Relaxed structures from a DFT study of Cr on Rh's site at the antiphase boundary on (110) in RhAl (Pm-3m)

They can include metastable forms and reference structures, such as a clean host or a free molecule. Learned potentials proposed many of the starting structures, and made any amorphous part.

A guest at one site (Al66CrRh65, net moment 3 μB), relaxed in r2SCAN:
132
Lattice="0 8.4251 0 -8.9361 0 0 -1.4894 0.828 23.3657" pbc="T T T"
Rh -8.939 1.666 0.929
Rh -5.955 1.666 0.928
Rh -2.97 1.666 0.929
Al -7.441 3.773 0.922
Al -4.468 3.773 0.922
Al -1.487 3.775 0.927
Rh -8.931 5.879 0.923
Rh -5.955 5.879 0.917
Rh -2.978 5.879 0.923
Al -7.441 7.983 0.922
Al -4.469 7.983 0.922
Al -1.487 7.982 0.927
Al -7.444 1.665 3.037
Al -4.466 1.665 3.037
Al -1.487 1.665 3.043
Rh -8.933 3.772 3.02
Rh -5.955 3.774 3.019
Rh -2.977 3.772 3.02
Al -7.444 5.877 3.036
Al -4.466 5.877 3.036
Al -1.487 5.877 3.036
Rh -8.933 7.984 3.02
Rh -5.955 7.983 3.019
Rh -2.977 7.984 3.02
Rh -8.934 1.663 5.117
Rh -5.956 1.663 5.115
Rh -2.978 1.663 5.117
Al -7.445 3.768 5.144
Al -4.466 3.768 5.144
Al -1.487 3.767 5.145
Rh -8.935 5.875 5.116
Rh -5.956 5.875 5.116
Rh -2.977 5.875 5.116
Al -7.445 7.979 5.145
Al -4.466 7.98 5.145
Al -1.487 7.98 5.145
Rh -8.934 3.757 7.2
Rh -5.956 3.757 7.2
Rh -2.977 3.757 7.2
Rh -8.934 7.969 7.2
Rh -5.956 7.969 7.2
Rh -2.977 7.969 7.2
Al -7.444 1.649 7.272
Al -4.465 1.649 7.272
Al -1.487 1.649 7.272
Al -7.444 5.862 7.272
Al -4.465 5.862 7.272
Al -1.486 5.862 7.272
Rh -8.933 1.576 9.302
Rh -5.953 1.576 9.302
Rh -2.974 1.576 9.303
Rh -8.932 5.789 9.303
Rh -5.953 5.789 9.303
Rh -2.975 5.788 9.303
Al -7.445 3.698 9.386
Al -4.466 3.699 9.386
Al -1.487 3.699 9.385
Al -7.445 7.912 9.386
Al -4.466 7.911 9.386
Al -1.487 7.91 9.386
Al -8.932 0.461 11.606
Al -5.954 0.461 11.606
Al -2.975 0.461 11.606
Al -8.931 4.674 11.606
Al -5.954 4.675 11.606
Al -2.975 4.674 11.606
Rh -7.445 2.584 11.689
Rh -4.468 2.584 11.688
Rh -1.486 2.584 11.688
Rh -7.445 6.797 11.689
Rh -4.466 6.797 11.69
Rh -1.487 6.796 11.69
Al -8.932 2.511 13.719
Al -5.955 2.511 13.719
Al -2.976 2.511 13.713
Al -8.932 6.723 13.72
Al -5.955 6.723 13.72
Al -2.975 6.723 13.72
Rh -7.443 4.617 13.793
Rh -4.464 4.616 13.793
Rh -1.485 4.616 13.793
Rh -7.443 8.827 13.793
Rh -4.464 8.828 13.792
Rh -1.485 8.828 13.792
Al -2.975 4.608 15.846
Al -2.975 8.815 15.847
Rh -7.443 2.497 15.871
Rh -4.458 2.497 15.869
Rh -1.491 2.497 15.869
Al -8.929 4.607 15.851
Al -5.957 4.607 15.851
Rh -7.442 6.709 15.882
Rh -4.465 6.71 15.876
Rh -1.484 6.71 15.876
Al -8.929 8.816 15.851
Al -5.957 8.816 15.851
Al -8.958 2.495 17.925
Al -5.929 2.495 17.926
Al -2.975 2.495 17.968
Rh -7.443 4.577 18
Rh -4.459 4.605 17.971
Rh -1.491 4.604 17.971
Al -8.926 6.708 17.957
Al -5.961 6.708 17.957
Al -2.975 6.708 17.955
Rh -7.443 8.836 18
Rh -4.459 8.809 17.971
Rh -1.491 8.809 17.971
Cr -7.443 2.494 20.075
Rh -4.495 2.493 20.076
Rh -1.456 2.493 20.077
Al -8.959 4.634 20.073
Al -5.929 4.634 20.073
Al -2.975 4.583 20.072
Rh -7.444 6.706 20.077
Rh -4.453 6.706 20.077
Rh -1.498 6.706 20.077
Al -8.958 8.779 20.073
Al -5.929 8.779 20.073
Al -2.976 8.83 20.072
Al -8.959 2.494 22.217
Al -5.929 2.494 22.218
Al -2.976 2.494 22.173
Rh -7.444 4.577 22.159
Rh -4.46 4.604 22.186
Rh -1.492 4.604 22.187
Al -8.927 6.706 22.186
Al -5.961 6.706 22.186
Al -2.976 6.706 22.188
Rh -7.444 8.835 22.159
Rh -4.46 8.809 22.186
Rh -1.492 8.809 22.187

A guest at one site (Al66CrRh65, net moment 4.3 μB), relaxed in r2SCAN:
132
Lattice="0 8.4251 0 -8.9361 0 0 -1.4894 0.828 23.3657" pbc="T T T"
Rh -8.933 1.666 0.919
Rh -5.955 1.667 0.918
Rh -2.976 1.667 0.919
Al -7.444 3.773 0.921
Al -4.466 3.773 0.92
Al -1.486 3.773 0.92
Rh -8.933 5.879 0.919
Rh -5.955 5.88 0.919
Rh -2.976 5.879 0.918
Al -7.444 7.985 0.923
Al -4.465 7.985 0.923
Al -1.487 7.985 0.922
Al -7.445 1.665 3.032
Al -4.466 1.665 3.031
Al -1.487 1.665 3.031
Rh -8.934 3.773 3.017
Rh -5.955 3.773 3.017
Rh -2.976 3.773 3.014
Al -7.445 5.879 3.032
Al -4.466 5.88 3.03
Al -1.488 5.88 3.03
Rh -8.933 7.985 3.019
Rh -5.955 7.986 3.019
Rh -2.976 7.985 3.018
Rh -8.935 1.664 5.116
Rh -5.956 1.664 5.116
Rh -2.977 1.663 5.114
Al -7.445 3.769 5.134
Al -4.459 3.77 5.13
Al -1.495 3.77 5.13
Rh -8.936 5.879 5.115
Rh -5.955 5.879 5.115
Rh -2.977 5.88 5.115
Al -7.445 7.984 5.143
Al -4.468 7.983 5.142
Al -1.486 7.983 5.142
Rh -8.947 3.757 7.183
Rh -5.945 3.758 7.183
Rh -2.978 3.758 7.197
Rh -8.935 7.979 7.208
Rh -5.956 7.979 7.208
Rh -2.977 7.975 7.203
Al -7.444 1.65 7.275
Al -4.465 1.653 7.274
Al -1.489 1.653 7.274
Al -7.445 5.874 7.259
Al -4.461 5.867 7.27
Al -1.492 5.867 7.27
Al -7.446 3.748 9.249
Rh -8.926 1.604 9.34
Rh -5.959 1.603 9.34
Rh -2.975 1.588 9.31
Rh -8.932 5.802 9.297
Rh -5.955 5.801 9.297
Rh -2.975 5.78 9.309
Al -4.471 3.705 9.389
Al -1.484 3.704 9.389
Al -7.445 7.932 9.396
Al -4.454 7.911 9.379
Al -1.501 7.912 9.379
Al -2.974 0.481 11.609
Cr -7.444 2.517 11.593
Al -2.974 4.639 11.61
Al -8.988 4.73 11.616
Al -5.897 4.73 11.615
Al -9.001 8.804 11.612
Al -5.884 8.804 11.613
Rh -4.526 2.582 11.704
Rh -1.427 2.581 11.705
Rh -7.443 6.784 11.693
Rh -4.436 6.787 11.701
Rh -1.515 6.787 11.702
Al -2.975 2.506 13.717
Rh -7.442 4.57 13.745
Al -8.929 6.72 13.729
Al -5.957 6.72 13.728
Al -2.975 6.718 13.746
Rh -7.442 8.862 13.748
Al -8.96 2.504 13.773
Al -5.925 2.504 13.774
Rh -4.459 4.61 13.8
Rh -1.489 4.61 13.8
Rh -4.457 8.825 13.803
Rh -1.491 8.825 13.803
Al -8.926 4.603 15.849
Al -5.959 4.603 15.849
Rh -7.442 2.494 15.879
Rh -4.457 2.495 15.893
Rh -1.49 2.495 15.893
Al -2.974 4.603 15.863
Rh -7.442 6.709 15.866
Rh -4.468 6.707 15.88
Rh -1.481 6.707 15.88
Al -8.928 8.814 15.85
Al -5.957 8.814 15.85
Al -2.974 8.814 15.864
Al -8.932 2.494 17.967
Al -5.953 2.494 17.967
Al -2.975 2.494 17.976
Rh -7.443 4.6 17.973
Rh -4.466 4.601 17.979
Rh -1.484 4.601 17.979
Al -8.931 6.707 17.964
Al -5.955 6.707 17.964
Al -2.975 6.706 17.966
Rh -7.443 8.813 17.975
Rh -4.466 8.81 17.979
Rh -1.484 8.81 17.979
Rh -7.443 2.494 20.078
Rh -4.466 2.493 20.079
Rh -1.485 2.493 20.079
Al -8.933 4.6 20.074
Al -5.955 4.6 20.074
Al -2.975 4.601 20.074
Rh -7.444 6.706 20.076
Rh -4.465 6.706 20.078
Rh -1.486 6.706 20.078
Al -8.932 8.812 20.075
Al -5.955 8.812 20.075
Al -2.975 8.812 20.075
Al -8.933 2.494 22.182
Al -5.955 2.494 22.182
Al -2.976 2.494 22.182
Rh -7.444 4.601 22.18
Rh -4.465 4.6 22.18
Rh -1.486 4.6 22.181
Al -8.933 6.707 22.181
Al -5.955 6.707 22.181
Al -2.976 6.707 22.181
Rh -7.444 8.812 22.181
Rh -4.465 8.813 22.181
Rh -1.486 8.813 22.181

A guest at one site (Al66CrRh65, net moment 3.4 μB), relaxed in r2SCAN:
132
Lattice="0 8.4251 0 -8.9361 0 0 -1.4894 0.828 23.3657" pbc="T T T"
Rh -8.933 1.666 0.919
Rh -5.955 1.666 0.919
Rh -2.976 1.666 0.919
Al -7.444 3.772 0.923
Al -4.465 3.772 0.923
Al -1.487 3.772 0.923
Rh -8.933 5.879 0.919
Rh -5.955 5.879 0.919
Rh -2.976 5.879 0.919
Al -7.444 7.984 0.923
Al -4.465 7.985 0.923
Al -1.487 7.985 0.923
Al -7.444 1.665 3.031
Al -4.466 1.665 3.031
Al -1.487 1.665 3.031
Rh -8.934 3.772 3.017
Rh -5.955 3.772 3.017
Rh -2.976 3.772 3.017
Al -7.444 5.877 3.032
Al -4.466 5.878 3.032
Al -1.487 5.877 3.032
Rh -8.934 7.984 3.017
Rh -5.955 7.985 3.017
Rh -2.976 7.985 3.017
Rh -8.935 1.664 5.112
Rh -5.955 1.664 5.112
Rh -2.977 1.664 5.112
Al -7.445 3.769 5.141
Al -4.466 3.769 5.141
Al -1.487 3.769 5.141
Rh -8.934 5.876 5.114
Rh -5.956 5.876 5.113
Rh -2.977 5.876 5.113
Al -7.444 7.98 5.14
Al -4.467 7.98 5.14
Al -1.486 7.98 5.14
Rh -8.934 3.76 7.197
Rh -5.956 3.76 7.197
Rh -2.977 3.76 7.198
Rh -8.934 7.97 7.196
Rh -5.956 7.97 7.197
Rh -2.977 7.97 7.195
Al -7.444 1.652 7.261
Al -4.462 1.653 7.264
Al -1.489 1.652 7.264
Al -7.444 5.864 7.272
Al -4.466 5.863 7.269
Al -1.485 5.864 7.269
Rh -8.934 1.587 9.288
Rh -5.951 1.587 9.287
Rh -2.974 1.579 9.3
Rh -8.934 5.795 9.308
Rh -5.952 5.794 9.309
Rh -2.974 5.792 9.302
Al -7.445 3.701 9.382
Al -4.465 3.702 9.383
Al -1.488 3.703 9.383
Al -7.445 7.913 9.383
Al -4.46 7.914 9.373
Al -1.493 7.914 9.373
Al -8.963 0.468 11.554
Al -5.923 0.468 11.554
Al -2.974 0.462 11.616
Al -8.927 4.671 11.607
Al -5.958 4.67 11.607
Al -2.975 4.676 11.603
Rh -7.446 2.552 11.719
Rh -4.46 2.589 11.687
Rh -1.493 2.59 11.687
Rh -7.444 6.824 11.734
Rh -4.469 6.797 11.686
Rh -1.484 6.797 11.686
Al -8.963 2.546 13.725
Al -5.924 2.545 13.725
Al -2.976 2.488 13.723
Al -8.969 6.675 13.733
Al -5.918 6.675 13.733
Al -2.976 6.738 13.721
Rh -7.443 4.614 13.795
Rh -4.449 4.613 13.799
Rh -1.5 4.613 13.799
Cr -7.443 8.813 13.754
Rh -4.5 8.824 13.798
Rh -1.449 8.824 13.798
Al -2.975 8.816 15.844
Rh -7.443 2.469 15.855
Rh -4.46 2.496 15.885
Rh -1.489 2.496 15.885
Al -8.926 4.603 15.858
Al -5.96 4.603 15.858
Al -2.975 4.602 15.862
Rh -7.443 6.735 15.857
Rh -4.458 6.706 15.887
Rh -1.491 6.706 15.887
Al -8.957 8.815 15.891
Al -5.929 8.816 15.891
Al -8.929 2.496 17.962
Al -5.958 2.496 17.962
Al -2.975 2.495 17.968
Rh -7.443 4.601 17.977
Rh -4.466 4.599 17.98
Rh -1.484 4.599 17.98
Al -8.929 6.705 17.963
Al -5.957 6.705 17.963
Al -2.975 6.705 17.97
Rh -7.443 8.812 17.983
Rh -4.46 8.812 17.988
Rh -1.491 8.812 17.988
Rh -7.444 2.493 20.078
Rh -4.465 2.494 20.079
Rh -1.486 2.494 20.079
Al -8.932 4.6 20.076
Al -5.955 4.6 20.076
Al -2.976 4.599 20.076
Rh -7.444 6.706 20.079
Rh -4.465 6.704 20.08
Rh -1.486 6.704 20.08
Al -8.933 8.812 20.077
Al -5.954 8.812 20.077
Al -2.976 8.812 20.083
Al -8.933 2.494 22.182
Al -5.955 2.494 22.182
Al -2.976 2.494 22.182
Rh -7.444 4.6 22.182
Rh -4.465 4.6 22.182
Rh -1.486 4.6 22.182
Al -8.933 6.706 22.182
Al -5.955 6.706 22.182
Al -2.976 6.706 22.182
Rh -7.444 8.813 22.183
Rh -4.466 8.812 22.183
Rh -1.486 8.812 22.183

A guest at one site (Al66CrRh65, net moment 3.1 μB), relaxed in r2SCAN:
132
Lattice="0 8.4251 0 -8.9361 0 0 -1.4894 0.828 23.3657" pbc="T T T"
Rh -8.933 1.666 0.921
Rh -5.955 1.666 0.92
Rh -2.977 1.666 0.921
Al -7.444 3.772 0.924
Al -4.465 3.772 0.924
Al -1.487 3.772 0.924
Rh -8.934 5.878 0.92
Rh -5.955 5.878 0.921
Rh -2.976 5.878 0.92
Al -7.444 7.984 0.924
Al -4.465 7.984 0.924
Al -1.487 7.984 0.924
Al -7.444 1.665 3.033
Al -4.466 1.665 3.034
Al -1.487 1.665 3.033
Rh -8.933 3.772 3.018
Rh -5.955 3.772 3.018
Rh -2.976 3.772 3.018
Al -7.444 5.877 3.033
Al -4.466 5.877 3.033
Al -1.487 5.877 3.033
Rh -8.934 7.984 3.018
Rh -5.955 7.985 3.018
Rh -2.976 7.984 3.018
Rh -8.934 1.663 5.113
Rh -5.956 1.663 5.113
Rh -2.977 1.663 5.113
Al -7.445 3.768 5.142
Al -4.466 3.768 5.142
Al -1.487 3.768 5.142
Rh -8.934 5.875 5.114
Rh -5.956 5.876 5.114
Rh -2.977 5.875 5.113
Al -7.445 7.98 5.142
Al -4.466 7.98 5.142
Al -1.487 7.98 5.142
Rh -8.934 3.757 7.198
Rh -5.956 3.757 7.197
Rh -2.977 3.758 7.196
Rh -8.934 7.969 7.198
Rh -5.956 7.97 7.197
Rh -2.977 7.969 7.196
Al -7.444 1.649 7.269
Al -4.466 1.65 7.268
Al -1.486 1.65 7.268
Al -7.444 5.863 7.271
Al -4.465 5.863 7.268
Al -1.486 5.863 7.268
Rh -8.931 1.575 9.301
Rh -5.954 1.576 9.3
Rh -2.974 1.575 9.296
Rh -8.934 5.79 9.301
Rh -5.951 5.789 9.301
Rh -2.975 5.792 9.3
Al -7.444 3.701 9.383
Al -4.465 3.7 9.38
Al -1.488 3.7 9.38
Al -7.445 7.91 9.385
Al -4.467 7.913 9.383
Al -1.487 7.913 9.383
Al -8.928 0.461 11.607
Al -5.958 0.461 11.607
Al -2.975 0.46 11.602
Al -8.93 4.675 11.607
Al -5.955 4.675 11.607
Al -2.975 4.679 11.602
Rh -7.445 2.586 11.676
Rh -4.455 2.585 11.677
Rh -1.499 2.585 11.677
Rh -7.445 6.793 11.695
Rh -4.468 6.799 11.687
Rh -1.484 6.799 11.687
Al -8.959 2.513 13.683
Al -5.928 2.513 13.683
Al -2.975 2.511 13.731
Al -8.927 6.723 13.72
Al -5.96 6.723 13.72
Al -2.976 6.725 13.717
Rh -7.443 4.593 13.82
Rh -4.457 4.621 13.788
Rh -1.492 4.621 13.788
Rh -4.46 8.826 13.79
Rh -1.489 8.826 13.79
Rh -7.442 8.853 13.822
Cr -7.443 2.493 15.861
Rh -4.496 2.496 15.882
Rh -1.453 2.496 15.883
Al -8.958 4.638 15.852
Al -5.928 4.638 15.852
Al -2.975 4.586 15.851
Rh -7.443 6.71 15.88
Rh -4.452 6.709 15.882
Rh -1.497 6.709 15.882
Al -8.96 8.781 15.855
Al -5.926 8.781 15.855
Al -2.975 8.835 15.852
Al -8.957 2.495 17.999
Al -5.93 2.494 17.999
Al -2.976 2.494 17.954
Rh -7.444 4.577 17.957
Rh -4.46 4.602 17.983
Rh -1.49 4.602 17.984
Al -8.926 6.707 17.968
Al -5.961 6.707 17.968
Al -2.975 6.706 17.97
Rh -7.444 8.836 17.958
Rh -4.459 8.809 17.985
Rh -1.491 8.809 17.985
Rh -7.443 2.493 20.086
Rh -4.46 2.493 20.088
Rh -1.491 2.493 20.088
Al -8.929 4.601 20.073
Al -5.958 4.601 20.072
Al -2.976 4.601 20.077
Rh -7.444 6.706 20.078
Rh -4.467 6.705 20.081
Rh -1.485 6.705 20.081
Al -8.929 8.811 20.073
Al -5.958 8.811 20.073
Al -2.976 8.81 20.079
Al -8.933 2.494 22.185
Al -5.955 2.494 22.185
Al -2.976 2.493 22.191
Rh -7.444 4.601 22.182
Rh -4.465 4.6 22.183
Rh -1.486 4.6 22.183
Al -8.933 6.706 22.184
Al -5.955 6.706 22.184
Al -2.976 6.706 22.183
Rh -7.444 8.811 22.183
Rh -4.465 8.811 22.183
Rh -1.486 8.811 22.183

A guest at one site (Al66CrRh65, net moment 3 μB), relaxed in r2SCAN:
132
Lattice="0 8.4251 0 -8.9361 0 0 -1.4894 0.828 23.3657" pbc="T T T"
Rh -5.955 1.643 0.896
Rh -8.939 1.67 0.924
Rh -2.971 1.67 0.924
Al -7.438 3.772 0.927
Al -4.472 3.772 0.927
Al -1.487 3.772 0.93
Rh -8.939 5.875 0.924
Rh -5.955 5.902 0.896
Rh -2.971 5.875 0.924
Al -1.487 7.985 0.916
Al -7.47 7.985 0.959
Al -4.44 7.985 0.959
Al -7.441 1.666 3.033
Al -4.469 1.666 3.032
Al -1.487 1.667 3.038
Rh -8.931 3.772 3.022
Rh -5.955 3.772 3.016
Rh -2.978 3.772 3.022
Al -7.441 5.876 3.033
Al -4.469 5.876 3.033
Al -1.487 5.874 3.038
Rh -8.939 7.984 3.028
Rh -5.955 7.984 3.027
Rh -2.97 7.984 3.028
Rh -8.934 1.663 5.117
Rh -5.956 1.664 5.115
Rh -2.977 1.663 5.117
Al -7.444 3.767 5.147
Al -4.466 3.767 5.146
Al -1.487 3.767 5.146
Rh -8.934 5.875 5.117
Rh -5.956 5.874 5.116
Rh -2.977 5.875 5.117
Al -7.444 7.98 5.147
Al -4.466 7.98 5.147
Al -1.487 7.98 5.153
Rh -8.934 3.756 7.201
Rh -5.956 3.757 7.201
Rh -2.977 3.757 7.201
Rh -8.933 7.969 7.202
Rh -5.955 7.969 7.201
Rh -2.978 7.969 7.202
Al -7.444 1.65 7.272
Al -4.465 1.65 7.273
Al -1.486 1.65 7.273
Al -7.444 5.862 7.273
Al -4.465 5.862 7.273
Al -1.486 5.862 7.273
Rh -8.932 1.576 9.304
Rh -5.953 1.576 9.303
Rh -2.975 1.576 9.304
Rh -8.932 5.788 9.304
Rh -5.953 5.788 9.304
Rh -2.975 5.788 9.304
Al -7.445 3.698 9.387
Al -4.466 3.698 9.388
Al -1.487 3.698 9.387
Al -7.445 7.911 9.389
Al -4.466 7.911 9.388
Al -1.487 7.911 9.387
Al -8.932 0.461 11.606
Al -5.954 0.462 11.606
Al -2.975 0.462 11.607
Al -8.932 4.674 11.607
Al -5.953 4.674 11.607
Al -2.975 4.674 11.607
Rh -7.445 2.584 11.69
Rh -4.467 2.584 11.691
Rh -1.488 2.584 11.69
Rh -7.445 6.796 11.691
Rh -4.467 6.796 11.691
Rh -1.487 6.797 11.69
Al -8.933 2.511 13.722
Al -5.955 2.511 13.722
Al -2.976 2.511 13.721
Al -8.933 6.723 13.722
Al -5.955 6.723 13.722
Al -2.976 6.723 13.721
Rh -7.443 4.616 13.793
Rh -4.464 4.616 13.793
Rh -1.485 4.616 13.793
Rh -7.443 8.828 13.793
Rh -4.465 8.828 13.792
Rh -1.485 8.828 13.792
Al -8.932 4.605 15.848
Al -5.954 4.605 15.848
Al -2.975 4.605 15.848
Al -8.932 8.818 15.847
Al -5.954 8.818 15.847
Al -2.975 8.818 15.841
Rh -7.443 2.499 15.879
Rh -4.464 2.498 15.878
Rh -1.485 2.498 15.878
Rh -7.443 6.708 15.879
Rh -4.464 6.709 15.878
Rh -1.485 6.709 15.878
Al -8.929 2.496 17.962
Al -5.957 2.497 17.962
Al -2.975 2.498 17.957
Rh -7.443 4.6 17.979
Rh -4.467 4.601 17.973
Rh -1.484 4.601 17.973
Al -8.929 6.706 17.962
Al -5.957 6.706 17.962
Al -2.975 6.705 17.957
Rh -7.443 8.813 17.968
Rh -4.459 8.813 17.966
Rh -1.492 8.813 17.966
Al -8.959 8.813 20.035
Al -5.929 8.813 20.036
Rh -7.443 2.47 20.099
Rh -4.459 2.498 20.07
Rh -1.491 2.498 20.07
Al -8.926 4.6 20.067
Al -5.96 4.6 20.067
Al -2.975 4.6 20.065
Rh -7.443 6.73 20.099
Rh -4.46 6.702 20.07
Rh -1.491 6.702 20.07
Al -2.975 8.813 20.079
Al -8.959 2.528 22.18
Al -5.929 2.528 22.18
Al -2.976 2.477 22.18
Rh -7.444 4.6 22.18
Rh -4.453 4.6 22.18
Rh -1.498 4.6 22.18
Al -8.959 6.673 22.18
Al -5.929 6.673 22.18
Al -2.976 6.724 22.18
Cr -7.444 8.813 22.18
Rh -4.495 8.813 22.18
Rh -1.456 8.813 22.18
